Relaxed structures from a DFT study of Zn on Hf's site near the interface of amorphous HfO2 on amorphous In3GaZn2O8

They can include metastable forms and reference structures, such as a clean host or a free molecule. Learned potentials proposed many of the starting structures, and made any amorphous part.

A periodic cell (Ga10Hf39In30O160Zn21, net moment 2 μB), relaxed in r2SCAN:
260
Lattice="11 0 0 0 11 0 0 0 26.6804" pbc="T T T"
O 7.897 0.846 0.029
O 4.367 5.677 0.264
In 1.729 9.208 0.253
O 5.039 10.995 0.522
Ga 0.854 4.027 0.749
O 3.474 8.206 0.689
O 10.513 5.332 0.872
In 9.634 1.768 0.958
Zn 4.988 1.877 1.046
O 0.401 7.725 1.114
O 7.006 5.269 1.396
Zn 6.917 7.351 1.435
O 7.453 9.546 1.456
O 8.855 7.274 1.551
In 9.673 9.309 1.781
O 0.575 2.574 1.927
In 4.821 9.451 1.923
O 0.738 10.142 1.923
O 1.949 4.998 1.992
In 3.679 6.444 2.044
Zn 7.191 0.383 2.074
In 1.854 0.907 2.09
In 8.89 5.205 2.314
O 3.552 2.129 2.418
Zn 5.938 4.079 2.433
Ga 0.756 6.415 2.409
O 9.209 0.316 2.461
O 6.396 2.215 2.481
O 5.392 7.563 2.742
O 9.118 3.138 2.756
O 3.153 10.367 2.985
Zn 3.028 3.763 3.33
O 2.157 7.283 3.28
O 4.607 4.977 3.452
O 5.847 10.66 3.456
O 10.52 5.846 3.649
Zn 4.328 0.837 3.786
In 1.587 9.178 3.776
Zn 7.719 2.335 3.937
O 10.296 9.019 3.888
In 10.979 3.369 3.974
O 0.71 1.237 4.227
O 7.893 5.582 4.219
In 9.972 0.064 4.513
In 5.764 6.537 4.652
In 9.253 7.328 4.69
O 1.861 3.839 4.854
O 7.281 8.035 4.92
O 8.035 0.65 4.956
In 6.667 9.914 5.297
O 3.556 1.358 5.43
O 7.065 3.053 5.662
O 9.809 3.642 5.661
Ga 8.114 4.608 5.826
O 3.883 6.867 5.751
O 1.896 9.151 5.84
In 1.577 1.306 6.196
In 2.622 5.229 6.225
O 4.768 9.705 6.33
O 6.309 5.428 6.357
O 10.731 0.074 6.523
O 9.918 7.966 6.555
Ga 3.429 8.421 6.622
Ga 4.285 0.424 6.85
Zn 5.525 3.565 6.848
In 7.666 1.404 6.96
Zn 0.339 9.2 6.991
O 7.455 10.342 7.215
O 5.588 1.58 7.421
O 8.812 5.354 7.413
O 3.848 4.177 7.501
O 1.036 5.54 7.488
In 10.56 4.002 7.692
O 2.756 0.372 7.848
O 0.873 2.315 7.934
Ga 9.157 7.092 7.938
O 9.084 2.324 8.109
Zn 6.489 6.022 8.16
O 3.002 8.09 8.438
In 10.36 0.593 8.571
O 6.38 4.049 8.798
O 7.559 7.572 8.762
O 0.556 9.757 8.893
Zn 1.434 6.701 9.004
In 7.059 9.689 9.12
O 10.412 7.025 9.293
Zn 5.435 1.319 9.424
Zn 2.133 2.06 9.385
In 2.68 9.949 9.471
In 4.377 4.463 9.551
O 4.968 10.398 9.629
O 9.098 10.032 9.744
O 7.299 1.16 9.759
In 8.03 3.316 9.803
O 10.032 4.253 9.82
O 5.354 6.407 9.77
O 4.02 2.465 9.916
O 2.707 5.638 10.22
Ga 10.537 8.789 10.28
O 10.441 1.239 10.526
O 2.313 0.535 10.744
In 3.764 7.37 10.709
Ga 9.791 5.915 10.804
O 1.326 7.913 10.757
In 6.994 7.067 11.072
O 1.672 3.03 11.193
O 7.995 5.258 11.207
O 6.659 9.12 11.193
In 8.574 0.537 11.296
O 9.162 7.664 11.344
In 10.626 3.066 11.638
O 3.518 9.19 11.598
Ga 5.152 10.152 11.609
Zn 0.757 0.373 11.825
O 8.502 2.683 11.832
In 3.572 1.969 11.953
In 2.069 4.854 12.116
O 10.815 9.68 12.077
O 4.078 4.09 12.181
O 10.881 5.264 12.196
O 5.46 0.946 12.258
O 5.233 6.843 12.481
In 1.352 8.343 12.807
Zn 8.092 4.24 12.951
O 10.853 1.514 13.144
In 9.108 8.741 13.143
O 8.165 10.701 13.147
Ga 4.996 5.194 13.287
O 2.263 6.496 13.463
O 2.677 1.013 13.596
O 5.245 9.897 13.659
O 6.481 4.348 13.927
O 1.224 3.901 13.967
O 7.671 7.533 13.998
O 10.676 7.552 13.956
Zn 5.843 8.058 13.97
Hf 6.338 0.539 14.224
O 9.326 4.53 14.433
Hf 0.059 5.64 14.403
Zn 3.422 10.356 14.353
Zn 9.732 0.685 14.598
Hf 1.225 2.013 14.671
O 2.233 8.818 14.691
O 4.34 5.393 15.049
O 5.263 2.099 15.157
O 0.431 10.953 15.326
O 8.013 0.737 15.399
Hf 3.076 7.013 15.397
O 4.833 8.06 15.649
O 10.456 2.388 15.662
Zn 8.225 6.769 15.673
Hf 5.832 4.052 15.87
O 1.467 5.888 15.971
O 5.774 10.86 16.12
O 2.474 2.479 16.228
O 9.928 5.944 16.345
O 3.07 10.824 16.27
Hf 9.394 3.811 16.392
O 7.524 3.03 16.53
Hf 1.325 9.805 16.644
O 6.937 5.568 16.72
O 7.588 8.262 16.83
Hf 4.295 1.31 16.851
Hf 5.741 9.081 17.135
O 2.467 7.932 17.292
O 10.753 8.387 17.311
Hf 7.764 1.073 17.358
O 4.64 3.588 17.431
O 0.072 4.11 17.64
O 9.431 10.825 17.629
Hf 0.595 6.539 17.725
Hf 2.015 3.404 17.924
Hf 8.966 8.921 18.241
O 5.899 1.397 18.285
O 9.26 2.206 18.259
O 5.213 7.532 18.408
O 1.233 10.778 18.435
O 4.425 10.032 18.505
O 7.168 10.163 18.504
Hf 6.753 6.209 18.61
O 3.325 1.956 18.674
O 2.14 5.238 18.743
O 8.255 4.603 19.011
Hf 10.447 0.621 19.23
O 0.88 2.224 19.183
O 8.221 7.366 19.327
Hf 3.461 8.278 19.331
O 10.649 5.859 19.441
Hf 5.18 3.083 19.489
Hf 10.175 3.723 19.533
O 1.36 7.78 19.637
O 5.643 5.059 19.709
O 9.968 9.584 19.925
Hf 5.864 10.733 20.045
Hf 2.454 0.732 20.099
O 6.808 2.562 20.473
O 8.521 4.726 20.471
O 3.499 6.736 20.633
O 4.497 1.095 20.713
Hf 1.441 5.852 20.672
O 2.632 9.748 20.694
O 9.746 2.055 20.763
Zn 9.326 6.636 20.876
O 5.023 9.082 20.864
O 0.564 0.234 20.997
O 4.076 3.629 21.106
O 0.461 4.019 21.116
Hf 0.612 9.075 21.177
O 7.277 10.619 21.42
O 2.255 1.881 21.784
O 0.127 7.036 21.843
Hf 7.592 3.426 22.044
Hf 4.416 5.468 22.007
O 8.078 7.516 22.083
Hf 0.268 2.118 22.161
O 6.383 5.079 22.379
O 2.292 5.624 22.499
Hf 3.879 9.102 22.573
Hf 4.131 2.151 22.651
Hf 8.161 9.415 22.651
O 1.935 8.602 22.81
O 10.18 9.411 22.767
O 8.781 4.992 23.011
O 4.171 0.021 23.098
O 6.254 2.332 23.227
O 4.743 7.305 23.193
O 8.965 2.423 23.357
O 4.089 4.072 23.552
O 0.594 0.628 23.746
Hf 7.349 6.415 23.672
Hf 1.365 6.849 23.768
O 0.473 3.213 23.86
O 7.244 8.517 24.257
O 8.573 10.793 24.311
O 3.242 1.85 24.57
Hf 9.729 4.151 24.586
Hf 7.53 1.633 24.695
Hf 10.497 10.184 24.683
O 3.798 9.158 24.817
O 6.131 0.119 24.915
O 10.98 5.848 24.851
O 5.835 5.787 24.966
O 2.819 6.279 25.026
Hf 4.128 0.085 25.24
O 0.585 8.444 25.226
Hf 1.183 1.824 25.304
O 8.515 6.096 25.383
Hf 3.844 4.265 25.518
Hf 4.533 7.314 25.497
O 8.063 3.396 25.566
Hf 7.298 9.775 26.001
O 10.823 0.477 26.215
O 10.621 3.029 26.221
O 9.295 9.042 26.196
O 5.293 3.104 26.295
O 2.177 3.47 26.278
Zn 6.748 4.628 26.27
Hf 10.073 7.037 26.302
O 2.377 0.257 26.47
O 6.03 8.254 26.587

A periodic cell (Ga10Hf39In30O160Zn21, net moment 2 μB), relaxed in r2SCAN:
260
Lattice="11 0 0 0 11 0 0 0 26.6804" pbc="T T T"
O 7.912 0.859 0
In 1.738 9.248 0.259
O 4.236 5.67 0.358
O 5.088 10.928 0.514
O 10.4 5.261 0.692
Ga 0.865 4.063 0.761
O 3.487 8.24 0.768
Zn 5.025 1.837 1.049
In 9.565 1.834 0.951
O 0.534 7.619 1.056
O 6.981 5.312 1.366
O 8.899 7.308 1.444
Zn 6.909 7.401 1.392
O 7.378 9.566 1.472
In 9.574 9.381 1.782
O 0.545 2.606 1.925
O 0.698 10.106 1.908
O 1.897 5.019 2.038
In 4.836 9.491 2.03
In 1.794 0.918 2.111
Zn 7.201 0.372 2.234
In 3.67 6.453 2.159
In 8.879 5.238 2.255
O 3.532 2.125 2.386
Zn 5.946 4.11 2.43
O 9.217 0.375 2.476
O 6.376 2.241 2.483
Ga 0.79 6.465 2.487
O 9.095 3.177 2.733
O 5.396 7.574 2.756
O 3.112 10.395 2.992
Zn 3.036 3.736 3.346
O 2.161 7.32 3.369
O 4.601 4.97 3.482
O 10.489 5.868 3.605
O 5.799 10.692 3.556
Zn 4.285 0.884 3.803
In 1.552 9.225 3.807
Zn 7.716 2.38 3.938
O 10.259 9.03 3.872
In 10.962 3.387 3.959
O 0.707 1.232 4.215
O 7.892 5.606 4.188
In 9.955 0.079 4.529
In 5.778 6.557 4.671
In 9.232 7.34 4.695
O 1.846 3.846 4.847
O 8.022 0.667 4.949
O 7.276 8.07 4.907
In 6.656 9.93 5.353
O 3.526 1.374 5.453
O 7.053 3.071 5.648
O 9.795 3.657 5.64
Ga 8.088 4.631 5.816
O 3.881 6.873 5.759
O 1.888 9.162 5.863
In 1.557 1.329 6.204
In 2.618 5.228 6.232
O 6.327 5.459 6.348
O 4.757 9.704 6.377
O 10.73 0.084 6.526
O 9.902 7.98 6.554
Ga 3.419 8.417 6.637
Zn 5.501 3.57 6.849
Ga 4.262 0.43 6.866
In 7.652 1.435 6.953
Zn 0.326 9.204 7.005
O 7.5 10.36 7.227
O 5.584 1.563 7.414
O 8.813 5.356 7.406
O 3.817 4.173 7.509
O 1.009 5.561 7.457
In 10.55 4.015 7.675
O 2.733 0.388 7.864
O 0.857 2.327 7.94
Ga 9.144 7.091 7.933
O 9.083 2.334 8.103
Zn 6.465 6.028 8.148
O 2.986 8.089 8.453
In 10.344 0.6 8.572
O 6.37 4.052 8.794
O 7.548 7.577 8.76
O 0.55 9.764 8.901
Zn 1.41 6.69 8.993
In 7.056 9.697 9.115
O 10.401 7.026 9.282
Zn 5.431 1.322 9.412
Zn 2.127 2.058 9.383
In 4.358 4.456 9.543
In 2.673 9.961 9.474
O 4.961 10.397 9.611
O 7.295 1.177 9.738
O 9.096 10.037 9.748
In 8.025 3.339 9.791
O 10.034 4.263 9.813
O 5.34 6.401 9.753
O 4.012 2.457 9.909
O 2.682 5.635 10.207
Ga 10.534 8.787 10.277
O 10.444 1.231 10.533
In 3.745 7.369 10.665
O 2.31 0.536 10.763
Ga 9.794 5.919 10.804
O 1.29 7.893 10.767
In 6.99 7.07 11.044
O 1.663 3.022 11.194
O 8.001 5.269 11.214
O 6.649 9.119 11.18
In 8.552 0.555 11.273
O 9.166 7.673 11.329
In 10.623 3.064 11.623
O 3.503 9.179 11.567
Ga 5.135 10.145 11.585
Zn 0.75 0.381 11.836
O 8.508 2.69 11.811
In 3.582 1.967 11.95
O 4.048 4.092 12.14
In 2.047 4.854 12.106
O 10.825 9.688 12.1
O 5.452 0.924 12.24
O 10.857 5.242 12.211
O 5.232 6.838 12.448
In 1.332 8.312 12.814
Zn 8.123 4.23 12.955
In 9.118 8.768 13.109
O 8.152 10.72 13.112
O 10.831 1.523 13.174
Ga 4.988 5.186 13.236
O 2.265 6.486 13.464
O 2.663 1.02 13.603
O 5.207 9.881 13.637
O 6.442 4.242 13.796
O 10.648 7.509 13.945
Zn 5.804 8.045 13.931
O 1.222 3.879 13.969
O 7.654 7.612 13.961
Hf 6.333 0.481 14.226
Hf 0.06 5.592 14.44
Zn 3.413 10.343 14.376
O 9.314 4.465 14.49
Zn 9.69 0.708 14.569
Hf 1.248 1.989 14.679
O 2.195 8.819 14.703
O 4.354 5.378 15.005
O 5.22 2.033 15.068
O 0.412 0.094 15.436
O 8.024 0.54 15.431
Hf 3.08 6.991 15.388
O 10.303 2.535 15.614
Zn 8.303 6.83 15.555
O 4.839 8.037 15.626
Hf 5.849 3.981 15.757
O 1.487 5.86 15.974
O 5.732 10.809 16.109
O 2.412 2.477 16.264
O 9.965 6.013 16.306
O 3.047 10.835 16.279
O 7.461 2.877 16.448
O 7.098 5.457 16.424
Hf 9.162 4.023 16.628
Hf 1.322 9.804 16.678
Hf 4.312 1.312 16.826
O 7.602 8.071 16.944
Hf 5.764 9.006 17.141
O 4.705 3.477 17.326
O 2.484 7.915 17.287
O 10.772 8.386 17.336
Hf 7.8 1.02 17.364
O 0.038 4.08 17.669
Hf 0.62 6.525 17.733
O 9.482 10.801 17.684
Hf 1.927 3.378 17.97
O 5.922 1.319 18.286
O 9.243 2.189 18.297
Hf 9.001 8.896 18.305
O 8.525 4.718 18.443
Hf 7.007 6.144 18.394
O 5.26 7.445 18.366
O 7.191 10.1 18.444
O 4.447 9.946 18.511
O 1.29 10.684 18.482
O 3.372 1.96 18.672
O 2.17 5.235 18.72
O 0.925 2.102 19.179
Hf 10.467 0.63 19.285
Hf 3.532 8.185 19.312
Hf 5.256 3.059 19.39
O 5.897 4.933 19.396
O 8.271 7.345 19.403
O 10.684 5.883 19.458
Hf 9.959 3.809 19.635
O 1.423 7.763 19.646
Hf 2.519 0.672 20.044
O 9.993 9.566 19.981
Hf 5.889 10.689 20.002
O 6.916 2.576 20.402
Hf 1.442 5.827 20.648
O 3.557 6.648 20.641
O 4.568 1.053 20.709
O 2.715 9.691 20.715
O 9.823 1.997 20.8
O 5.105 9.048 20.9
O 0.659 0.204 21.018
O 0.602 3.972 21.01
Zn 9.274 6.604 20.974
O 4.293 3.656 21.104
O 8.912 4.674 21.178
Hf 0.663 9.06 21.176
O 7.392 10.697 21.271
O 2.364 1.892 21.705
O 0.132 7.037 21.856
Hf 7.458 3.561 21.961
Hf 0.415 2.15 22.077
Hf 4.339 5.436 22.098
O 8.062 7.61 22.161
O 6.377 5.261 22.326
O 2.256 5.632 22.517
Hf 4.194 2.113 22.639
Hf 3.907 9.121 22.558
Hf 8.226 9.559 22.584
O 1.969 8.589 22.826
O 10.233 9.433 22.789
O 4.204 10.999 23.105
O 6.212 2.38 23.245
O 4.842 7.335 23.212
O 8.825 2.816 23.396
O 4.018 4.03 23.563
Hf 6.876 6.849 23.635
O 0.631 0.655 23.749
Hf 1.303 6.879 23.747
O 0.508 3.207 23.825
O 8.418 5.511 24.12
O 7.088 8.876 24.129
O 8.617 0.016 24.212
O 3.264 1.815 24.562
Hf 7.501 1.755 24.745
Hf 9.863 4.046 24.7
Hf 10.47 10.252 24.685
O 10.851 5.907 24.817
O 6.11 0.267 24.944
O 3.752 9.149 24.863
O 5.666 5.739 25.037
O 2.769 6.292 24.997
Hf 4.136 0.072 25.256
Hf 1.256 1.784 25.32
O 8.311 6.465 25.256
O 0.569 8.483 25.253
Hf 3.874 4.273 25.538
Hf 4.394 7.326 25.695
O 8.192 3.392 25.826
Hf 7.232 9.891 26.048
O 9.235 9.11 26.148
O 10.876 0.467 26.243
O 10.702 2.962 26.199
Zn 6.744 4.618 26.248
O 5.322 3.079 26.279
O 2.187 3.495 26.285
Hf 10.136 7.133 26.336
O 6.098 8.188 26.437
O 2.417 0.291 26.515

A periodic cell (Ga10Hf39In30O160Zn21, charge -2), relaxed in r2SCAN:
260
Lattice="11 0 0 0 11 0 0 0 26.6804" pbc="T T T"
O 7.898 0.881 0.028
In 1.68 9.237 0.24
O 4.277 5.741 0.344
O 5.016 0.024 0.541
O 3.42 8.258 0.749
Ga 0.871 4.065 0.76
In 9.602 1.832 0.932
O 10.503 5.37 0.896
Zn 5.02 1.883 1.074
O 0.353 7.791 1.136
O 6.986 5.3 1.414
Zn 6.899 7.381 1.385
O 7.386 9.598 1.48
O 8.841 7.325 1.683
In 9.594 9.379 1.789
In 4.861 9.485 1.94
O 0.691 10.212 1.907
In 1.872 0.944 1.983
O 0.581 2.613 1.952
O 1.922 5.047 2.012
In 3.627 6.511 2.127
Zn 7.192 0.423 2.151
In 8.861 5.235 2.33
O 3.547 2.157 2.43
Zn 5.877 4.114 2.378
Ga 0.694 6.45 2.392
O 9.211 0.397 2.474
O 6.387 2.272 2.508
O 9.118 3.177 2.766
O 5.366 7.593 2.768
O 3.124 10.403 2.945
Zn 3.012 3.793 3.312
O 2.07 7.323 3.314
O 4.588 5.005 3.465
O 5.791 10.71 3.515
O 10.498 5.873 3.668
In 1.524 9.245 3.694
Zn 4.249 0.848 3.82
O 10.254 9.088 3.896
Zn 7.701 2.405 3.952
In 10.98 3.394 3.98
O 7.879 5.609 4.244
O 0.677 1.273 4.271
In 9.931 0.129 4.5
In 9.221 7.366 4.631
In 5.767 6.561 4.651
O 1.849 3.921 4.819
O 7.269 8.084 4.899
O 7.998 0.69 4.958
In 6.632 9.947 5.294
O 3.497 1.342 5.479
O 9.788 3.653 5.65
O 7.041 3.089 5.683
O 3.829 6.911 5.672
O 1.837 9.305 5.756
Ga 8.081 4.64 5.856
In 1.533 1.161 6.221
In 2.606 5.264 6.218
O 4.735 9.713 6.318
O 6.302 5.505 6.371
O 10.642 0.043 6.518
O 9.894 7.916 6.529
Ga 3.345 8.473 6.514
Ga 4.255 0.415 6.896
Zn 5.492 3.593 6.878
In 7.623 1.425 6.965
Zn 0.294 9.173 6.959
O 7.436 10.35 7.2
O 5.558 1.576 7.421
O 3.818 4.24 7.511
O 8.805 5.306 7.455
O 1.01 5.533 7.472
In 10.572 3.979 7.668
O 2.726 0.305 7.891
O 0.85 2.259 7.919
Ga 9.141 7.05 7.926
O 9.073 2.326 8.089
Zn 6.362 6.063 8.18
O 2.843 8.097 8.255
In 10.316 0.582 8.566
O 7.538 7.556 8.746
O 6.331 4.08 8.813
O 0.492 9.759 8.846
Zn 1.471 6.731 8.967
In 7.021 9.673 9.092
O 10.412 7.021 9.27
Zn 5.415 1.313 9.432
Zn 2.127 1.944 9.355
In 2.637 9.8 9.514
In 4.309 4.468 9.567
O 4.971 10.383 9.589
O 7.286 1.203 9.712
O 9.051 10.034 9.725
In 8.018 3.357 9.764
O 10.048 4.238 9.799
O 5.275 6.434 9.83
O 3.982 2.446 9.885
O 2.642 5.653 10.231
Ga 10.511 8.8 10.249
O 10.432 1.208 10.523
O 2.304 0.459 10.733
O 1.331 8.026 10.697
Ga 9.806 5.91 10.774
In 7.013 7.065 11.023
In 3.756 7.195 11.118
O 1.654 2.974 11.181
O 8.013 5.261 11.169
O 6.647 9.097 11.162
In 8.534 0.562 11.261
O 9.176 7.669 11.32
In 10.607 3.037 11.613
O 3.546 9.164 11.577
Ga 5.154 10.136 11.574
O 8.492 2.695 11.779
Zn 0.771 0.398 11.869
In 3.558 1.933 11.933
O 4.062 4.091 12.083
In 2.027 4.797 12.117
O 10.808 9.702 12.069
O 5.433 0.909 12.215
O 10.867 5.245 12.177
O 5.393 6.778 12.537
In 1.349 8.359 12.781
Zn 8.076 4.225 12.926
In 9.139 8.796 13.104
O 8.076 10.691 13.05
O 10.823 1.523 13.163
O 2.602 6.607 13.156
Ga 4.988 5.117 13.267
O 2.609 1.014 13.566
O 5.223 9.873 13.659
O 6.411 4.125 13.794
O 10.718 7.511 13.869
O 1.224 3.934 13.958
O 7.731 7.631 13.995
Zn 5.894 8.065 13.988
Hf 6.358 0.46 14.237
Zn 3.399 10.394 14.348
O 9.216 4.588 14.438
Hf 10.977 5.597 14.403
O 2.262 8.792 14.645
Zn 9.781 0.739 14.701
Hf 1.192 2.038 14.732
O 4.322 5.325 14.997
O 5.21 1.971 15.085
Hf 3.145 7.021 15.348
O 8.067 0.494 15.397
O 0.496 10.965 15.366
Zn 8.287 6.731 15.572
O 10.434 2.433 15.679
O 4.907 8.01 15.653
Hf 5.848 3.941 15.788
O 1.495 5.943 15.82
O 5.835 10.801 16.165
O 2.466 2.433 16.255
O 10.002 5.968 16.275
O 3.118 10.777 16.276
O 7.503 2.853 16.387
O 6.938 5.515 16.403
Hf 9.29 3.889 16.503
Hf 1.375 9.764 16.681
Hf 4.356 1.256 16.872
O 7.651 8.058 16.939
O 2.539 7.881 17.25
Hf 5.819 8.979 17.188
Hf 7.815 0.978 17.346
O 4.712 3.422 17.346
O 10.823 8.34 17.326
O 0.142 4.096 17.611
O 9.503 10.769 17.644
Hf 0.673 6.465 17.684
Hf 2.01 3.347 17.966
O 5.983 1.313 18.34
O 9.24 2.152 18.283
O 8.59 4.688 18.271
Hf 9.053 8.857 18.292
Hf 7.07 6.086 18.386
O 5.309 7.442 18.412
O 4.487 9.951 18.526
O 7.234 10.072 18.495
O 1.315 10.679 18.466
O 3.401 1.904 18.689
O 2.224 5.225 18.695
Hf 10.495 0.616 19.248
O 0.951 2.105 19.156
O 5.936 4.897 19.358
O 10.732 5.869 19.411
O 8.323 7.317 19.392
Hf 3.584 8.176 19.357
Hf 5.29 3.046 19.476
Hf 9.99 3.787 19.543
O 1.471 7.755 19.645
O 10.028 9.562 19.952
Hf 5.912 10.686 20.04
Hf 2.526 0.669 20.08
O 6.87 2.592 20.557
Hf 1.456 5.812 20.643
O 4.571 1.047 20.741
O 9.845 1.98 20.737
O 3.568 6.635 20.673
O 2.713 9.693 20.727
O 8.837 4.641 20.924
O 5.079 9.033 20.907
O 0.656 0.197 21.009
O 0.581 3.967 21.007
Zn 9.288 6.554 20.97
O 4.244 3.69 21.128
Hf 0.669 9.044 21.163
O 7.349 10.62 21.374
O 2.349 1.886 21.735
O 0.121 7.031 21.827
Hf 0.373 2.135 22.069
Hf 7.565 3.634 22.084
Hf 4.328 5.483 22.189
O 8.094 7.538 22.185
O 6.313 5.26 22.322
O 2.21 5.636 22.543
Hf 3.888 9.12 22.586
Hf 4.2 2.145 22.651
Hf 8.202 9.453 22.655
O 1.946 8.582 22.828
O 10.218 9.427 22.787
O 4.219 0.01 23.119
O 6.212 2.41 23.326
O 4.774 7.364 23.301
O 8.925 2.534 23.362
O 8.495 5.095 23.472
O 3.996 4.039 23.613
O 0.632 0.65 23.743
O 0.499 3.218 23.819
Hf 7.169 6.587 23.771
Hf 1.259 6.878 23.773
O 7.202 8.674 24.264
O 8.587 10.884 24.29
O 3.25 1.817 24.569
Hf 9.771 4.069 24.583
Hf 7.522 1.692 24.718
Hf 10.489 10.25 24.677
O 10.796 5.913 24.842
O 3.69 9.193 24.876
O 6.121 0.185 24.956
O 5.674 5.736 25.014
O 2.721 6.326 25.046
O 0.54 8.491 25.233
Hf 4.127 0.097 25.265
Hf 1.222 1.855 25.285
Hf 3.905 4.3 25.59
Hf 4.41 7.358 25.587
O 8.16 3.384 25.716
O 8.233 6.442 25.653
Hf 7.273 9.843 26.055
O 10.835 0.552 26.209
O 10.689 3.078 26.233
Zn 6.878 4.742 26.241
O 9.281 9.145 26.246
O 2.22 3.481 26.318
Hf 9.97 7.092 26.343
O 5.33 3.151 26.369
O 2.37 0.306 26.515
O 5.957 8.301 26.573
